Relaxed structures from a DFT study of interstitial H in amorphous InGaZnO4 of low density (4.75 g/cm³)

They can include metastable forms and reference structures, such as a clean host or a free molecule. Learned potentials proposed many of the starting structures, and made any amorphous part.

A periodic cell (Ga24HIn24O96Zn24, charge -1), relaxed in r2SCAN:
169
Lattice="13.7735 0 0 0 13.7735 0 0 0 13.7735" pbc="T T T"
O 11.856 10.488 0.013
O 3.458 9.773 0.077
O 0.904 12.237 0.093
O 11.961 0.112 0.213
Ga 13.146 1.511 0.195
O 2.547 7.013 0.341
O 5.656 7.7 0.331
O 8.621 2.17 0.45
O 5.405 2.767 0.586
O 9.872 5.42 0.64
Ga 1.87 10.759 0.614
Ga 2.618 5.172 0.662
In 10.516 8.867 0.733
Ga 7.433 7.121 0.816
Zn 12.486 12.099 0.78
Zn 4.762 0.979 0.87
O 3.022 0.25 1.008
O 6.754 10.839 0.976
Zn 7.047 12.678 1.033
O 12.361 4.918 1.383
O 7.232 5.312 1.489
In 4.035 7.708 1.64
O 8.79 13.319 1.828
O 13.319 2.092 1.922
Zn 5.606 4.134 1.948
O 4.057 5.313 1.899
O 1.521 4.563 2.113
Ga 10.891 5.824 2.148
O 6.102 0.328 2.19
O 9.713 10.108 2.178
Ga 13.591 3.906 2.313
O 2.313 11.346 2.309
In 8.031 1.381 2.38
O 10.986 7.608 2.403
Zn 7.724 9.928 2.365
O 7.431 7.988 2.53
O 11.907 12.561 2.589
O 4.821 9.465 2.772
In 2.388 13.54 2.891
Zn 12.712 0.453 3
O 7.074 3.102 3.082
In 9.991 11.965 3.064
Zn 8.116 4.779 3.225
Ga 3.75 10.843 3.296
O 10.029 4.862 3.492
O 3.197 7.413 3.504
O 3.708 1.382 3.685
In 2.668 5.424 3.662
O 0.642 0.013 3.827
Ga 5.239 0.328 3.824
Zn 10.604 8.916 3.775
O 4.134 12.576 3.935
O 13.035 4.156 4.031
O 8.038 11.045 4.037
O 9.451 2.035 4.262
Ga 7.613 7.519 4.296
In 11.15 3.455 4.532
O 7.015 5.821 4.48
H 11.244 10.135 4.538
O 4.018 4.122 4.637
In 4.504 8.546 4.687
O 6.753 0.539 4.819
O 12.094 1.299 4.761
Zn 7.593 2.377 4.919
O 9.159 8.218 4.92
O 9.73 12.925 4.968
Ga 3.261 2.504 5.109
O 3.39 10.265 5.06
Zn 7.752 12.706 5.051
Ga 10.412 0.753 5.309
O 1.486 5.739 5.371
O 1.461 2.586 5.483
O 6.539 8.648 5.529
In 0.349 0.796 5.723
In 5.574 4.963 5.738
In 8.376 9.939 5.827
Zn 3.239 11.943 5.904
In 0.214 4.235 5.972
O 4.477 6.992 6.047
O 6.755 3.34 6.215
O 1.927 13.323 6.399
O 4.066 1.674 6.527
O 11.926 3.816 6.454
Zn 2.734 6.414 6.628
O 7.416 11.734 6.739
O 10.241 1.46 7.039
Zn 5.792 2.091 7.259
In 5.924 7.744 7.418
O 4.326 12.699 7.369
Ga 3.153 0.394 7.492
O 13.317 1.486 7.57
O 3.507 4.819 7.639
Ga 11.719 2.438 7.67
O 6.057 5.552 7.674
O 9.365 9.815 7.662
Ga 6.103 12.68 7.746
O 6.853 0.58 7.818
Zn 8.707 0.858 8.009
O 0.636 4.241 8.151
O 2.157 7.126 8.378
O 7.693 7.463 8.42
Zn 0.887 2.221 8.811
O 4.97 8.921 8.822
In 8.563 11.354 8.754
Ga 2.103 5.203 8.875
O 2.46 1.131 8.998
O 5.601 2.935 9.018
Ga 4.808 4.602 9.021
Ga 7.377 5.734 8.964
Zn 9.111 8.508 9.094
O 9.476 13.116 9.109
O 12.601 6.812 9.238
O 6.557 11.791 9.265
O 11.487 3.178 9.367
O 8.84 4.927 9.534
Zn 3.435 8.137 9.608
In 13.062 4.787 9.811
In 0.552 7.848 9.755
O 8.383 1.771 9.873
O 3.271 4.402 10.14
Ga 6.505 1.903 10.201
Zn 9.652 3.313 10.195
O 5.933 5.643 10.173
In 6.096 10.031 10.217
O 8.288 9.931 10.339
O 5.413 0.426 10.526
O 1.158 5.855 10.502
Ga 9.324 0.272 10.646
Zn 3.481 1.031 10.594
O 0.246 2.866 10.578
O 2.021 9.061 10.572
O 9.587 7.549 10.778
Zn 12.327 2.114 11.011
In 11.622 7.376 11.097
O 13.001 8.969 11.059
O 10.909 0.934 11.226
Zn 8.933 5.761 11.312
O 3.619 7.11 11.383
O 12.033 5.376 11.508
Ga 2.763 5.407 11.608
O 6.306 8.605 11.747
O 5.34 11.164 11.828
O 6.538 2.762 11.884
Zn 8.341 8.695 11.896
Ga 5.048 12.955 11.89
O 3.192 13.232 11.902
In 5.611 6.585 12.044
O 3.452 2.261 12.066
Zn 1.577 2.813 12.064
O 9.589 4.003 12.072
O 8.64 0.056 12.325
In 2.387 8.445 12.547
Ga 4.87 3.233 12.648
O 7.536 6.008 12.708
O 4.369 4.993 12.764
Zn 7.228 1.265 12.948
O 1.749 4.548 12.941
Ga 12.936 9.336 12.873
O 0.858 1.233 12.967
O 11.969 2.61 13.032
O 11.777 7.859 13.179
In 10.274 1.041 13.284
In 11.421 4.61 13.258
Ga 2.026 13.601 13.27
In 5.585 9.823 13.442
O 5.927 13.65 13.38
O 0.839 9.393 13.63
In 8.234 4.233 13.701
O 8.59 8.378 13.764

A periodic cell (Ga24HIn24O96Zn24, charge -1), relaxed in HSE06:
169
Lattice="13.7735 0 0 0 13.7735 0 0 0 13.7735" pbc="T T T"
O 3.45 9.799 0.043
O 0.911 12.231 0.059
O 11.937 0.129 0.197
Ga 13.137 1.51 0.207
O 5.652 7.707 0.34
O 8.623 2.181 0.432
O 2.542 7.035 0.359
O 5.394 2.762 0.563
O 9.9 5.403 0.644
Ga 1.861 10.761 0.598
Ga 2.553 5.202 0.702
In 10.528 8.874 0.735
Zn 4.743 0.975 0.844
Ga 7.428 7.139 0.815
Zn 12.422 12.109 0.766
O 3 0.257 1.014
O 6.742 10.819 0.972
Zn 7.025 12.659 1.029
O 12.37 4.918 1.389
O 7.243 5.319 1.468
In 4.045 7.677 1.653
O 13.312 2.089 1.929
Zn 5.606 4.157 1.879
O 4.028 5.302 1.889
O 8.748 13.315 1.867
O 1.488 4.585 2.147
O 6.063 0.32 2.172
Ga 10.908 5.832 2.151
O 9.736 10.124 2.172
In 7.976 1.37 2.333
Ga 13.569 3.894 2.341
O 2.289 11.344 2.298
O 11.011 7.615 2.391
Zn 7.752 9.932 2.355
O 7.435 7.992 2.531
O 11.882 12.581 2.577
O 4.769 9.451 2.78
In 2.388 13.537 2.891
Zn 12.725 0.443 3.043
O 7.114 3.094 3.056
In 9.989 11.971 3.084
Zn 8.123 4.787 3.214
Ga 3.705 10.831 3.3
O 10.037 4.893 3.499
O 3.222 7.378 3.512
O 3.702 1.368 3.711
In 2.655 5.416 3.686
O 0.667 0.012 3.847
Ga 5.226 0.308 3.816
Zn 10.616 8.905 3.784
O 4.114 12.562 3.924
O 8.066 11.037 4.045
O 13.015 4.138 4.055
O 9.5 2.082 4.338
Ga 7.603 7.527 4.297
O 7.008 5.827 4.463
In 11.127 3.496 4.576
H 11.249 10.147 4.555
O 3.993 4.125 4.663
In 4.487 8.549 4.694
O 6.76 0.526 4.771
O 12.128 1.268 4.807
Zn 7.605 2.361 4.898
O 9.15 8.219 4.918
O 9.738 12.953 4.965
Ga 3.255 2.494 5.128
O 3.359 10.251 5.062
Zn 7.771 12.705 5.058
Ga 10.439 0.765 5.34
O 1.473 5.73 5.385
O 1.454 2.578 5.503
O 6.527 8.646 5.524
In 0.351 0.787 5.743
In 5.579 4.964 5.714
In 8.378 9.933 5.824
Zn 3.205 11.915 5.931
In 0.215 4.226 5.99
O 4.469 7.011 6.056
O 6.72 3.323 6.167
O 1.905 13.302 6.432
O 4.048 1.663 6.548
O 11.933 3.817 6.477
Zn 2.724 6.425 6.638
O 7.411 11.722 6.732
O 10.264 1.438 7.081
Zn 5.791 2.086 7.252
In 5.921 7.739 7.413
O 4.323 12.685 7.368
Ga 3.145 0.373 7.503
O 13.326 1.488 7.589
O 6.059 5.548 7.638
O 9.365 9.823 7.649
Ga 11.732 2.435 7.69
O 3.501 4.847 7.657
Ga 6.103 12.667 7.739
O 6.857 0.564 7.788
Zn 8.714 0.832 8.028
O 0.642 4.253 8.167
O 2.142 7.141 8.387
O 7.715 7.443 8.353
In 8.558 11.336 8.749
Zn 0.894 2.219 8.829
O 4.993 8.899 8.84
Ga 2.105 5.219 8.892
Ga 7.384 5.728 8.916
O 2.458 1.112 9.006
O 5.621 2.95 9.007
Ga 4.812 4.611 9.012
Zn 9.111 8.493 9.07
O 9.465 13.084 9.131
O 6.559 11.763 9.246
O 12.613 6.807 9.256
O 11.501 3.192 9.378
O 8.822 4.91 9.519
Zn 3.426 8.152 9.61
In 13.082 4.795 9.829
In 0.551 7.849 9.763
O 8.381 1.75 9.877
O 3.287 4.426 10.142
O 5.941 5.685 10.127
Ga 6.502 1.898 10.187
Zn 9.65 3.308 10.186
In 6.103 10.025 10.225
O 8.28 9.909 10.318
O 5.418 0.417 10.517
O 1.175 5.867 10.516
Zn 3.483 1.015 10.599
O 0.254 2.879 10.591
O 2.009 9.055 10.584
Ga 9.332 0.258 10.652
O 9.603 7.542 10.763
Zn 12.333 2.125 11.011
O 12.989 8.972 11.046
In 11.628 7.377 11.1
O 10.906 0.951 11.215
Zn 8.933 5.756 11.287
O 3.63 7.133 11.404
O 12.063 5.391 11.528
Ga 2.802 5.42 11.619
O 6.314 8.612 11.763
O 5.352 11.161 11.823
O 6.531 2.745 11.864
Zn 8.354 8.683 11.892
Ga 5.052 12.949 11.882
O 3.202 13.236 11.915
O 3.453 2.271 12.048
In 5.634 6.591 12.014
Zn 1.581 2.822 12.084
O 9.605 4.013 12.066
O 8.662 0.058 12.333
Ga 4.874 3.236 12.625
In 2.389 8.455 12.553
O 4.423 5.002 12.715
O 7.545 6.008 12.692
Zn 7.233 1.262 12.926
O 1.79 4.562 12.95
Ga 12.934 9.348 12.857
O 0.854 1.243 12.987
O 11.967 2.618 13.041
O 11.774 7.879 13.169
In 10.278 1.077 13.259
In 11.442 4.616 13.26
Ga 2.018 13.602 13.268
In 5.567 9.822 13.441
O 5.932 13.647 13.366
O 0.832 9.392 13.618
In 8.269 4.254 13.694
O 8.611 8.366 13.766
O 11.841 10.492 13.76
